Relaxed structures from a DFT study of B on Ga's site in GaN (P63mc)

They can include metastable forms and reference structures, such as a clean host or a free molecule. Learned potentials proposed many of the starting structures, and made any amorphous part.

A periodic cell (BGa149N150, charge +1, net moment 1 μB), relaxed in HSE06:
300
Lattice="15.9242 0 0 -7.9621 13.7908 0 0 0 15.534" pbc="T T T"
Ga 4.777 4.597 0
Ga 11.147 4.597 0
Ga -0.001 7.338 0.001
Ga -1.594 10.113 -0.001
Ga 1.593 10.113 -0.001
Ga 7.962 10.113 0
Ga -3.2 12.88 0.001
Ga 0 12.872 -0.001
Ga 3.199 12.88 0.001
N 3.174 1.836 1.942
N 6.366 1.839 1.946
N 9.557 1.838 1.946
N 12.75 1.836 1.941
N -1.585 4.589 1.942
N 1.584 4.589 1.942
N 7.962 4.596 1.95
N -3.184 7.352 1.946
N 3.182 7.352 1.946
N 9.555 7.355 1.95
N -4.779 10.116 1.946
N 4.778 10.116 1.946
N -6.373 12.882 1.942
N 6.372 12.882 1.941
N 4.771 4.594 1.951
N 11.152 4.594 1.951
N -0.001 7.353 1.951
N 6.368 7.356 1.95
N -1.593 10.113 1.95
N 1.592 10.113 1.95
N 7.962 10.119 1.951
N -3.187 12.872 1.951
N 0 12.871 1.95
N 3.186 12.872 1.951
N 0 1.839 2.234
Ga 1.638 0.892 2.624
Ga 4.78 0.919 2.581
Ga 7.962 0.919 2.582
Ga 11.143 0.92 2.581
Ga 14.285 0.892 2.623
Ga -0.001 3.731 2.623
Ga 3.183 3.677 2.591
Ga 6.369 3.677 2.587
Ga 9.554 3.677 2.587
Ga 12.74 3.677 2.591
Ga -1.595 6.438 2.581
Ga 1.594 6.438 2.581
Ga 4.777 6.436 2.587
Ga 7.962 6.436 2.586
Ga 11.147 6.436 2.586
Ga -3.185 9.194 2.582
Ga -0.001 9.194 2.587
Ga 3.184 9.194 2.582
Ga 6.369 9.194 2.586
Ga 9.554 9.194 2.586
Ga -4.776 11.949 2.581
Ga 4.775 11.949 2.581
Ga -1.592 11.952 2.587
Ga 1.591 11.952 2.587
Ga 7.962 11.953 2.591
N 4.776 0.921 4.535
N 7.962 0.92 4.536
N 11.148 0.921 4.535
N 3.183 3.677 4.54
N 6.369 3.677 4.539
N 9.554 3.677 4.539
N 12.74 3.677 4.54
N -1.594 6.434 4.535
N 1.593 6.434 4.535
N 4.776 6.436 4.539
N 7.962 6.436 4.539
N 11.147 6.436 4.539
N -3.186 9.194 4.536
N -0.001 9.193 4.539
N 3.185 9.194 4.536
N 6.369 9.194 4.539
N 9.554 9.194 4.539
N -4.78 11.952 4.535
N -1.594 11.952 4.539
N 1.593 11.952 4.54
N 4.779 11.952 4.535
N 7.962 11.953 4.54
N 1.6 0.915 4.567
N 14.324 0.915 4.567
N -0.001 3.686 4.567
Ga 0 1.839 5.188
Ga 3.195 1.843 5.188
Ga 6.371 1.838 5.175
Ga 9.552 1.838 5.175
Ga 12.728 1.843 5.188
Ga -1.602 4.604 5.188
Ga 1.601 4.604 5.188
Ga 4.78 4.599 5.177
Ga 7.962 4.597 5.176
Ga 11.143 4.599 5.177
Ga -3.186 7.357 5.175
Ga -0.001 7.354 5.174
Ga 3.185 7.357 5.175
Ga 6.369 7.355 5.176
Ga 9.554 7.355 5.176
Ga -4.777 10.112 5.175
Ga -1.593 10.113 5.175
Ga 1.592 10.113 5.175
Ga 4.776 10.112 5.175
Ga 7.962 10.11 5.177
Ga -6.368 12.859 5.188
Ga -3.186 12.872 5.174
Ga 0 12.872 5.175
Ga 3.185 12.872 5.174
Ga 6.367 12.86 5.188
N 0 1.839 7.137
N 3.188 1.841 7.136
N 6.369 1.838 7.129
N 9.554 1.838 7.129
N 12.735 1.841 7.136
N -1.597 4.599 7.136
N 1.596 4.599 7.136
N 4.777 4.597 7.131
N 7.962 4.597 7.129
N 11.146 4.597 7.131
N -3.185 7.356 7.129
N 0 7.354 7.129
N 3.184 7.356 7.129
N 6.369 7.355 7.129
N 9.554 7.355 7.129
N -4.777 10.113 7.129
N -1.593 10.113 7.129
N 1.592 10.113 7.129
N 4.776 10.113 7.129
N 7.962 10.113 7.131
N -6.37 12.867 7.136
N -3.186 12.872 7.129
N 0 12.872 7.129
N 3.185 12.872 7.129
N 6.369 12.867 7.136
Ga 1.597 0.916 7.759
Ga 4.781 0.918 7.769
Ga 7.962 0.919 7.766
Ga 11.142 0.918 7.769
Ga 14.326 0.916 7.759
Ga 0 3.684 7.759
Ga 3.188 3.679 7.771
Ga 6.37 3.677 7.765
Ga 9.553 3.677 7.765
Ga 12.736 3.679 7.771
Ga -1.594 6.44 7.769
Ga 1.593 6.44 7.769
Ga 4.777 6.437 7.765
Ga 7.962 6.436 7.764
Ga 11.146 6.437 7.765
Ga -3.185 9.194 7.766
Ga -0.001 9.194 7.764
Ga 3.184 9.194 7.766
Ga 6.368 9.193 7.765
Ga 9.555 9.193 7.765
Ga -4.775 11.949 7.769
Ga 4.774 11.949 7.769
Ga 7.962 11.948 7.771
Ga -1.592 11.952 7.764
Ga 1.591 11.952 7.764
N 1.597 0.916 9.711
N 4.776 0.92 9.724
N 7.962 0.92 9.722
N 11.147 0.92 9.724
N 14.326 0.916 9.711
N -0.001 3.684 9.711
N 3.183 3.677 9.727
N 6.369 3.676 9.72
N 9.554 3.676 9.72
N 12.74 3.677 9.727
N -1.593 6.435 9.724
N 1.592 6.435 9.724
N 4.776 6.436 9.72
N 7.962 6.436 9.719
N 11.148 6.436 9.72
N -3.186 9.194 9.722
N -0.001 9.193 9.719
N 3.185 9.194 9.722
N 6.368 9.195 9.72
N 9.555 9.195 9.72
N -4.778 11.952 9.724
N -1.593 11.952 9.719
N 1.592 11.952 9.719
N 4.777 11.952 9.724
N 7.962 11.953 9.727
Ga -0.001 1.839 10.302
Ga 3.185 1.837 10.351
Ga 6.37 1.839 10.358
Ga 9.553 1.838 10.358
Ga 12.738 1.837 10.351
Ga -1.592 4.598 10.351
Ga 1.591 4.598 10.351
Ga 4.78 4.599 10.353
Ga 7.962 4.597 10.353
Ga 11.143 4.599 10.353
Ga -3.185 7.356 10.358
Ga -0.001 7.357 10.356
Ga 3.184 7.356 10.357
Ga 6.369 7.355 10.353
Ga 9.554 7.355 10.353
Ga -4.777 10.113 10.358
Ga -1.593 10.113 10.355
Ga 1.591 10.113 10.355
Ga 4.776 10.113 10.358
Ga 7.962 10.11 10.353
Ga -6.369 12.871 10.351
Ga -3.184 12.87 10.356
Ga -0.001 12.871 10.355
Ga 3.183 12.87 10.356
Ga 6.368 12.871 10.351
N 0 1.839 12.244
N 3.171 1.836 12.318
N 6.363 1.836 12.315
N 9.56 1.836 12.315
N 12.752 1.836 12.318
N -1.584 4.587 12.318
N 1.582 4.587 12.318
N 4.775 4.596 12.307
N 7.962 4.596 12.308
N 11.148 4.596 12.307
N -3.18 7.351 12.315
N -0.001 7.352 12.311
N 3.179 7.351 12.315
N 6.368 7.356 12.308
N 9.555 7.356 12.308
N -4.779 10.119 12.315
N -1.593 10.113 12.31
N 1.592 10.113 12.31
N 4.778 10.119 12.315
N 7.962 10.115 12.307
N -6.374 12.884 12.318
N -3.188 12.873 12.311
N 0 12.871 12.31
N 3.187 12.873 12.311
N 6.373 12.884 12.318
Ga 1.568 0.933 12.903
Ga 4.77 0.918 12.946
Ga 7.962 0.918 12.945
Ga 11.154 0.918 12.947
Ga 14.356 0.933 12.902
Ga -0.001 3.649 12.903
Ga 3.188 3.68 12.938
Ga 6.37 3.678 12.943
Ga 9.554 3.678 12.943
Ga 12.735 3.68 12.938
Ga -1.588 6.43 12.946
Ga 1.587 6.43 12.946
Ga 4.777 6.436 12.943
Ga 7.962 6.436 12.943
Ga 11.146 6.436 12.943
Ga -3.184 9.194 12.945
Ga -0.001 9.193 12.944
Ga 3.183 9.194 12.945
Ga 6.369 9.193 12.943
Ga 9.554 9.193 12.943
Ga 7.962 11.947 12.938
Ga -4.78 11.959 12.947
Ga -1.593 11.952 12.944
Ga 1.592 11.952 12.944
Ga 4.779 11.959 12.947
N 4.711 0.931 14.902
N 7.962 0.923 14.899
N 11.212 0.931 14.902
N 1.321 1.076 14.926
N 14.602 1.076 14.925
N -0.001 3.365 14.926
N 3.183 3.676 14.889
N 6.365 3.676 14.896
N 9.559 3.676 14.896
N 12.741 3.676 14.889
N -1.57 6.373 14.902
N 1.569 6.373 14.902
N 4.773 6.432 14.896
N 7.962 6.436 14.897
N 11.15 6.432 14.896
N -3.188 9.192 14.899
N 0 9.182 14.898
N 3.187 9.192 14.899
N 6.37 9.198 14.896
N 9.553 9.198 14.896
N -4.82 12.003 14.902
N -1.603 11.958 14.898
N 1.602 11.958 14.899
N 4.82 12.003 14.902
N 7.962 11.954 14.889
B 0 1.839 15.029
Ga 6.348 1.839 15.529
Ga 9.575 1.839 15.529
Ga 3.104 1.863 15.529
Ga 12.82 1.863 15.529
Ga -1.574 4.515 15.529
Ga 1.573 4.515 15.529
Ga 7.962 4.594 15.531
Ga -3.175 7.337 15.529
Ga 3.174 7.337 15.529
Ga 6.367 7.356 15.531
Ga 9.556 7.356 15.531
Ga -4.788 10.131 15.529
Ga 4.787 10.131 15.529
Ga -6.432 12.929 15.529
Ga 6.431 12.929 15.529

A periodic cell (BGa149N150), relaxed in HSE06:
300
Lattice="15.9242 0 0 -7.9621 13.7908 0 0 0 15.534" pbc="T T T"
Ga -0.001 1.837 0
Ga 3.184 1.839 0.002
Ga 6.369 1.842 0.001
Ga 9.554 1.839 0.002
Ga 12.739 1.837 0
Ga -1.593 4.597 0.001
Ga 1.594 4.599 0
Ga 4.784 4.61 0.006
Ga 7.955 4.61 0.006
Ga 11.145 4.599 0
Ga -3.187 7.356 0
Ga 0.002 7.356 0
Ga 3.187 7.357 0.003
Ga 9.552 7.357 0.003
Ga -4.792 10.113 0.006
Ga -1.593 10.113 0.002
Ga 1.607 10.113 0.006
Ga -6.378 12.859 0.006
Ga -3.188 12.87 0.001
Ga 0.002 12.87 0.001
Ga 3.192 12.859 0.006
Ga 6.369 12.869 0.003
Ga 6.369 7.412 0.054
Ga 4.826 10.085 0.054
Ga 7.912 10.085 0.054
N -0.001 1.836 1.953
N 3.181 1.841 1.956
N 6.369 1.848 1.955
N 9.557 1.841 1.956
N 12.74 1.836 1.953
N -1.593 4.597 1.954
N 1.595 4.6 1.953
N 4.795 4.648 1.96
N 7.943 4.648 1.96
N 11.144 4.6 1.953
N -3.189 7.356 1.953
N 0.003 7.356 1.953
N 3.185 7.356 1.951
N 9.554 7.356 1.951
N 6.369 7.626 2.041
N 5.011 9.978 2.042
N 7.728 9.978 2.042
N -4.831 10.104 1.96
N -1.593 10.11 1.956
N 1.645 10.104 1.96
N -6.405 12.83 1.96
N 3.219 12.83 1.96
N -3.193 12.867 1.955
N 0.008 12.867 1.955
N 6.369 12.871 1.951
Ga 1.583 0.902 2.587
Ga 4.776 0.92 2.589
Ga 7.963 0.92 2.589
Ga 11.156 0.902 2.587
Ga 14.331 0.915 2.589
Ga 0.002 3.676 2.588
Ga 3.195 3.695 2.587
Ga 6.369 3.694 2.591
Ga 9.543 3.695 2.587
Ga 12.736 3.676 2.588
Ga -1.593 6.439 2.588
Ga 1.596 6.438 2.589
Ga 11.142 6.438 2.589
Ga 4.804 6.512 2.591
Ga 7.935 6.512 2.591
Ga -3.206 9.195 2.587
Ga 0.02 9.195 2.587
Ga 3.264 9.18 2.591
B 6.369 9.194 2.591
Ga 9.475 9.18 2.591
Ga -4.792 11.944 2.591
Ga 1.606 11.944 2.591
Ga 4.829 11.891 2.591
Ga 7.91 11.891 2.591
Ga -1.593 11.951 2.589
N 6.369 9.194 4.263
N 1.591 0.915 4.54
N 4.777 0.919 4.542
N 7.961 0.919 4.542
N 11.147 0.915 4.54
N 14.331 0.92 4.541
N 0.001 3.677 4.542
N 3.188 3.681 4.54
N 6.369 3.679 4.542
N 9.551 3.681 4.54
N 12.738 3.677 4.542
N -1.593 6.437 4.542
N 1.592 6.436 4.541
N 4.777 6.443 4.537
N 7.962 6.443 4.537
N 11.147 6.436 4.541
N -3.189 9.196 4.54
N 0.004 9.196 4.54
N 3.19 9.191 4.537
N 9.549 9.191 4.537
N 4.783 11.949 4.537
N 7.956 11.949 4.537
N -4.779 11.952 4.542
N -1.593 11.953 4.542
N 1.593 11.952 4.542
Ga 6.369 7.394 5.102
Ga 4.811 10.094 5.102
Ga 7.928 10.094 5.102
Ga 0 1.838 5.177
Ga 3.184 1.84 5.174
Ga 6.369 1.841 5.177
Ga 9.555 1.84 5.174
Ga 12.738 1.838 5.177
Ga -1.593 4.597 5.177
Ga 1.593 4.597 5.177
Ga 4.78 4.604 5.172
Ga 7.959 4.604 5.172
Ga 11.145 4.597 5.177
Ga -3.186 7.356 5.177
Ga 0 7.356 5.177
Ga 3.183 7.355 5.174
Ga 9.556 7.355 5.174
Ga -4.785 10.113 5.172
Ga -1.593 10.113 5.174
Ga 1.6 10.113 5.172
Ga -6.375 12.865 5.172
Ga -3.187 12.871 5.177
Ga 0.001 12.871 5.177
Ga 3.189 12.865 5.172
Ga 6.369 12.873 5.175
N 0 1.838 7.131
N 3.184 1.84 7.129
N 6.369 1.84 7.131
N 9.555 1.84 7.129
N 12.739 1.838 7.131
N -1.593 4.597 7.131
N 1.593 4.598 7.131
N 4.779 4.601 7.126
N 7.96 4.601 7.126
N 11.146 4.598 7.131
N -3.186 7.356 7.131
N 0 7.356 7.131
N 3.183 7.355 7.124
N 6.369 7.375 7.076
N 9.556 7.355 7.124
N -4.781 10.113 7.126
N -1.593 10.112 7.129
N 1.596 10.113 7.126
N 4.794 10.104 7.077
N 7.945 10.104 7.077
N -6.372 12.869 7.126
N -3.186 12.871 7.131
N 0.001 12.871 7.131
N 3.187 12.869 7.126
N 6.369 12.873 7.125
Ga 4.784 6.445 7.744
Ga 7.954 6.445 7.744
Ga 3.196 9.196 7.744
Ga 9.543 9.196 7.744
Ga 4.781 11.942 7.744
Ga 7.958 11.942 7.745
Ga 1.592 0.917 7.765
Ga 4.776 0.92 7.766
Ga 7.962 0.92 7.766
Ga 11.147 0.917 7.765
Ga 14.331 0.918 7.767
Ga 0 3.677 7.767
Ga 3.187 3.68 7.765
Ga 6.369 3.68 7.765
Ga 9.552 3.68 7.765
Ga 12.738 3.677 7.767
Ga -1.593 6.437 7.767
Ga 1.594 6.437 7.767
Ga 11.145 6.437 7.767
Ga -3.188 9.195 7.765
Ga 0.002 9.195 7.765
Ga 6.369 9.194 7.754
Ga -4.78 11.951 7.765
Ga -1.593 11.952 7.766
Ga 1.594 11.951 7.765
N 1.592 0.917 9.721
N 4.777 0.92 9.721
N 7.962 0.92 9.721
N 11.146 0.917 9.721
N 14.331 0.916 9.722
N 0 3.677 9.721
N 3.187 3.679 9.721
N 6.369 3.68 9.72
N 9.552 3.679 9.721
N 12.738 3.677 9.721
N -1.593 6.437 9.721
N 1.595 6.438 9.722
N 4.78 6.439 9.704
N 7.958 6.439 9.704
N 11.143 6.438 9.722
N -3.187 9.195 9.721
N 0.002 9.195 9.721
N 3.189 9.195 9.704
N 6.369 9.194 9.706
N 9.55 9.195 9.704
N 4.778 11.948 9.704
N 7.961 11.948 9.704
N -4.78 11.951 9.72
N -1.593 11.952 9.721
N 1.594 11.951 9.72
Ga 6.369 7.355 10.347
Ga 4.777 10.114 10.347
Ga 7.962 10.114 10.348
Ga 0 1.838 10.356
Ga 3.184 1.839 10.357
Ga 6.369 1.841 10.356
Ga 9.554 1.839 10.357
Ga 12.739 1.838 10.356
Ga -1.593 4.597 10.356
Ga 1.594 4.598 10.356
Ga 4.778 4.604 10.354
Ga 7.961 4.604 10.354
Ga 11.145 4.598 10.356
Ga -3.186 7.356 10.356
Ga 0.001 7.356 10.356
Ga 3.191 7.359 10.352
Ga 9.548 7.359 10.352
Ga -4.784 10.111 10.354
Ga -1.593 10.113 10.357
Ga 1.598 10.111 10.354
Ga -6.375 12.868 10.354
Ga -3.187 12.871 10.356
Ga 0.001 12.871 10.356
Ga 3.19 12.868 10.354
Ga 6.369 12.864 10.353
N 0 1.837 12.311
N 3.183 1.84 12.312
N 6.369 1.841 12.311
N 9.555 1.84 12.312
N 12.739 1.837 12.311
N -1.593 4.597 12.31
N 1.594 4.598 12.311
N 4.778 4.606 12.313
N 7.961 4.606 12.313
N 11.145 4.598 12.311
N -3.186 7.356 12.311
N 0.001 7.356 12.311
N 3.192 7.36 12.314
N 6.369 7.356 12.299
N 9.547 7.36 12.314
N -4.785 10.11 12.313
N -1.593 10.112 12.312
N 1.6 10.11 12.313
N 4.777 10.113 12.299
N 7.961 10.113 12.299
N -6.377 12.867 12.313
N -3.187 12.871 12.311
N 0.001 12.871 12.311
N 3.191 12.867 12.313
N 6.369 12.863 12.314
Ga 1.591 0.916 12.948
Ga 4.777 0.92 12.946
Ga 7.962 0.92 12.946
Ga 11.147 0.916 12.948
Ga 14.331 0.915 12.943
Ga 0 3.677 12.945
Ga 3.187 3.68 12.948
Ga 6.369 3.681 12.946
Ga 9.551 3.68 12.948
Ga 12.738 3.677 12.945
Ga -1.593 6.437 12.945
Ga 1.596 6.438 12.943
Ga 11.143 6.438 12.943
Ga -3.189 9.195 12.948
Ga 0.003 9.195 12.948
Ga 6.369 9.194 12.927
Ga -4.78 11.951 12.946
Ga -1.593 11.952 12.946
Ga 1.595 11.951 12.946
Ga 4.786 6.444 12.959
Ga 7.952 6.444 12.959
Ga 3.196 9.198 12.959
Ga 9.542 9.198 12.959
Ga 4.779 11.94 12.959
Ga 7.959 11.94 12.959
N 1.591 0.912 14.904
N 4.777 0.92 14.9
N 7.962 0.92 14.9
N 11.147 0.912 14.904
N 14.331 0.915 14.897
N 0.001 3.677 14.899
N 3.191 3.682 14.904
N 6.369 3.681 14.9
N 9.548 3.683 14.904
N 12.738 3.677 14.899
N -1.593 6.437 14.899
N 1.596 6.438 14.897
N 11.142 6.438 14.897
N 4.797 6.454 14.922
N 7.942 6.454 14.922
N -3.192 9.197 14.904
N 0.007 9.197 14.904
N 3.21 9.202 14.922
N 6.369 9.194 14.861
N 9.529 9.202 14.922
N 4.783 11.926 14.922
N 7.956 11.926 14.922
N -4.781 11.951 14.9
N -1.593 11.952 14.9
N 1.595 11.951 14.9

A periodic cell (BGa149N150, charge +1, net moment 1 μB), relaxed in DD-r2SCAN (18.4% exact exchange):
300
Lattice="15.8551 0 0 -7.9275 13.7309 0 0 0 15.4707" pbc="T T T"
Ga 4.756 4.577 0
Ga 11.098 4.577 0
Ga -0.001 7.307 0.002
Ga -1.587 10.069 -0.001
Ga 1.585 10.069 -0.001
Ga 7.927 10.07 0
Ga -3.186 12.824 0.002
Ga -0.001 12.816 -0.001
Ga 3.184 12.824 0.002
N 3.16 1.828 1.934
N 6.338 1.831 1.938
N 9.515 1.831 1.938
N 12.693 1.828 1.934
N -1.579 4.57 1.934
N 1.578 4.57 1.934
N 4.751 4.574 1.943
N 7.927 4.576 1.942
N 11.103 4.574 1.943
N -3.17 7.321 1.938
N -0.001 7.321 1.943
N 3.169 7.321 1.938
N 6.341 7.324 1.942
N 9.513 7.324 1.942
N -4.759 10.072 1.938
N -1.586 10.07 1.942
N 1.585 10.07 1.942
N 4.757 10.072 1.938
N 7.927 10.075 1.943
N -6.346 12.825 1.934
N -3.174 12.817 1.943
N -0.001 12.815 1.942
N 3.172 12.817 1.943
N 6.344 12.825 1.934
N -0.001 1.831 2.221
Ga 1.632 0.888 2.612
Ga 4.76 0.916 2.572
Ga 7.927 0.916 2.572
Ga 11.094 0.916 2.572
Ga 14.221 0.888 2.612
Ga -0.001 3.717 2.612
Ga 3.17 3.661 2.581
Ga 6.341 3.662 2.577
Ga 9.512 3.662 2.577
Ga 12.684 3.661 2.581
Ga -1.588 6.411 2.572
Ga 1.587 6.411 2.572
Ga 4.756 6.408 2.577
Ga 7.927 6.408 2.576
Ga 11.098 6.408 2.577
Ga -3.172 9.154 2.572
Ga -0.001 9.155 2.577
Ga 3.17 9.154 2.572
Ga 6.341 9.154 2.577
Ga 9.512 9.154 2.577
Ga -4.756 11.897 2.572
Ga -1.586 11.9 2.577
Ga 1.584 11.9 2.577
Ga 4.754 11.897 2.572
Ga 7.927 11.901 2.581
N 1.592 0.911 4.547
N 4.755 0.917 4.517
N 7.927 0.916 4.517
N 11.099 0.917 4.517
N 14.262 0.911 4.547
N -0.001 3.67 4.547
N 3.169 3.661 4.521
N 6.341 3.661 4.52
N 9.513 3.661 4.52
N 12.685 3.661 4.521
N -1.587 6.406 4.517
N 1.586 6.406 4.517
N 4.755 6.408 4.52
N 7.927 6.408 4.521
N 11.099 6.408 4.52
N -3.172 9.154 4.517
N -0.001 9.153 4.521
N 3.171 9.154 4.517
N 6.341 9.155 4.52
N 9.513 9.155 4.52
N -4.759 11.9 4.517
N -1.587 11.901 4.521
N 1.586 11.901 4.521
N 4.758 11.9 4.517
N 7.927 11.901 4.521
Ga -0.001 1.831 5.167
Ga 3.181 1.835 5.167
Ga 6.343 1.83 5.155
Ga 9.511 1.83 5.155
Ga 12.673 1.835 5.167
Ga -1.595 4.584 5.167
Ga 1.594 4.584 5.167
Ga 4.759 4.579 5.156
Ga 7.927 4.577 5.155
Ga 11.095 4.579 5.156
Ga -3.172 7.325 5.155
Ga -0.001 7.323 5.154
Ga 3.171 7.325 5.155
Ga 6.342 7.323 5.155
Ga 9.512 7.323 5.155
Ga -4.756 10.068 5.155
Ga -1.587 10.069 5.155
Ga 1.585 10.069 5.155
Ga 4.755 10.068 5.155
Ga 7.927 10.066 5.156
Ga -6.341 12.804 5.167
Ga -3.172 12.816 5.154
Ga -0.001 12.816 5.155
Ga 3.171 12.816 5.154
Ga 6.34 12.804 5.167
N -0.001 1.831 7.108
N 3.174 1.833 7.107
N 6.342 1.83 7.1
N 9.512 1.83 7.1
N 12.679 1.833 7.107
N -1.59 4.579 7.107
N 1.589 4.579 7.107
N 4.756 4.577 7.102
N 7.927 4.577 7.1
N 11.098 4.577 7.102
N -3.171 7.324 7.1
N -0.001 7.322 7.1
N 3.17 7.324 7.1
N 6.341 7.323 7.1
N 9.513 7.323 7.1
N -4.756 10.07 7.1
N -1.587 10.069 7.1
N 1.585 10.069 7.1
N 4.755 10.07 7.1
N 7.927 10.069 7.102
N -6.343 12.811 7.107
N -3.173 12.816 7.1
N -0.001 12.816 7.1
N 3.172 12.816 7.1
N 6.341 12.811 7.107
Ga 1.59 0.912 7.728
Ga 4.76 0.914 7.738
Ga 7.927 0.915 7.735
Ga 11.094 0.914 7.738
Ga 14.263 0.912 7.728
Ga -0.001 3.668 7.728
Ga 3.174 3.664 7.74
Ga 6.343 3.661 7.734
Ga 9.511 3.661 7.734
Ga 12.68 3.664 7.74
Ga -1.587 6.412 7.738
Ga 1.586 6.412 7.738
Ga 4.756 6.409 7.734
Ga 7.927 6.408 7.733
Ga 11.098 6.409 7.734
Ga -3.171 9.154 7.735
Ga -0.001 9.155 7.733
Ga 3.17 9.154 7.735
Ga 6.34 9.153 7.734
Ga 9.514 9.153 7.734
Ga -4.754 11.897 7.738
Ga -1.586 11.9 7.733
Ga 1.584 11.9 7.733
Ga 4.753 11.897 7.738
Ga 7.927 11.896 7.74
N 1.59 0.912 9.672
N 4.755 0.916 9.685
N 7.927 0.916 9.682
N 11.098 0.916 9.685
N 14.263 0.912 9.672
N -0.001 3.668 9.672
N 3.169 3.661 9.687
N 6.341 3.66 9.681
N 9.512 3.66 9.681
N 12.684 3.661 9.687
N -1.586 6.407 9.685
N 1.585 6.407 9.685
N 4.755 6.408 9.681
N 7.927 6.408 9.679
N 11.099 6.408 9.681
N -3.172 9.154 9.682
N -0.001 9.154 9.68
N 3.171 9.154 9.682
N 6.34 9.155 9.681
N 9.513 9.155 9.681
N -4.758 11.9 9.685
N -1.587 11.9 9.68
N 1.585 11.9 9.68
N 4.756 11.9 9.685
N 7.927 11.901 9.687
Ga -0.001 1.831 10.262
Ga 3.171 1.83 10.31
Ga 6.342 1.831 10.316
Ga 9.512 1.831 10.316
Ga 12.683 1.83 10.31
Ga -1.585 4.578 10.31
Ga 1.584 4.578 10.31
Ga 4.759 4.579 10.311
Ga 7.927 4.577 10.312
Ga 11.095 4.579 10.311
Ga -3.172 7.324 10.316
Ga -0.001 7.325 10.315
Ga 3.17 7.324 10.316
Ga 6.342 7.323 10.312
Ga 9.512 7.323 10.312
Ga -4.757 10.069 10.316
Ga -1.586 10.07 10.313
Ga 1.584 10.07 10.313
Ga 4.755 10.069 10.316
Ga 7.927 10.066 10.311
Ga -6.341 12.816 10.31
Ga -3.17 12.815 10.315
Ga -0.001 12.815 10.313
Ga 3.169 12.815 10.315
Ga 6.34 12.816 10.31
N -0.001 1.831 12.196
N 3.157 1.828 12.268
N 6.336 1.829 12.265
N 9.518 1.829 12.265
N 12.697 1.828 12.268
N -1.577 4.567 12.268
N 1.576 4.567 12.268
N 4.754 4.576 12.257
N 7.927 4.576 12.258
N 11.099 4.576 12.257
N -3.167 7.319 12.265
N -0.001 7.32 12.261
N 3.165 7.319 12.265
N 6.341 7.324 12.258
N 9.513 7.324 12.258
N -4.758 10.076 12.265
N -1.586 10.07 12.26
N 1.585 10.07 12.26
N 4.757 10.076 12.265
N 7.927 10.071 12.257
N -6.347 12.828 12.268
N -3.174 12.817 12.261
N -0.001 12.815 12.26
N 3.173 12.817 12.261
N 6.345 12.828 12.268
Ga 1.562 0.929 12.851
Ga 4.749 0.914 12.894
Ga 7.927 0.914 12.893
Ga 11.105 0.914 12.894
Ga 14.292 0.929 12.851
Ga -0.001 3.635 12.851
Ga 3.175 3.664 12.886
Ga 6.342 3.662 12.891
Ga 9.512 3.662 12.891
Ga 12.679 3.664 12.886
Ga -1.581 6.403 12.894
Ga 1.58 6.403 12.894
Ga 4.756 6.408 12.891
Ga 7.927 6.408 12.891
Ga 11.097 6.408 12.891
Ga -3.171 9.155 12.893
Ga -0.001 9.154 12.891
Ga 3.169 9.155 12.893
Ga 6.341 9.153 12.891
Ga 9.512 9.153 12.891
Ga -4.759 11.907 12.894
Ga -1.587 11.9 12.891
Ga 1.585 11.9 12.891
Ga 4.758 11.907 12.894
Ga 7.927 11.895 12.886
N 4.691 0.926 14.841
N 7.927 0.919 14.839
N 11.163 0.926 14.841
N 3.168 3.661 14.828
N 6.337 3.66 14.835
N 9.517 3.66 14.835
N 12.685 3.661 14.828
N -1.563 6.346 14.841
N 1.562 6.346 14.841
N 4.752 6.405 14.835
N 7.927 6.408 14.836
N 11.101 6.405 14.835
N -0.001 9.143 14.838
N -3.175 9.152 14.839
N 3.173 9.152 14.839
N 6.342 9.159 14.835
N 9.511 9.159 14.835
N -1.596 11.906 14.838
N 1.595 11.906 14.838
N 7.927 11.902 14.828
N -4.799 11.951 14.841
N 4.798 11.951 14.841
N 1.319 1.069 14.865
N 14.534 1.069 14.865
N -0.001 3.355 14.865
B -0.001 1.831 14.971
Ga 6.321 1.831 15.466
Ga 9.533 1.831 15.466
Ga 3.091 1.855 15.467
Ga 12.762 1.855 15.467
Ga -1.567 4.497 15.467
Ga 1.566 4.497 15.467
Ga 7.927 4.575 15.469
Ga -3.161 7.306 15.466
Ga 3.16 7.306 15.466
Ga 6.339 7.325 15.469
Ga 9.515 7.324 15.469
Ga -4.767 10.087 15.466
Ga 4.766 10.087 15.466
Ga -6.403 12.872 15.467
Ga 6.401 12.872 15.467
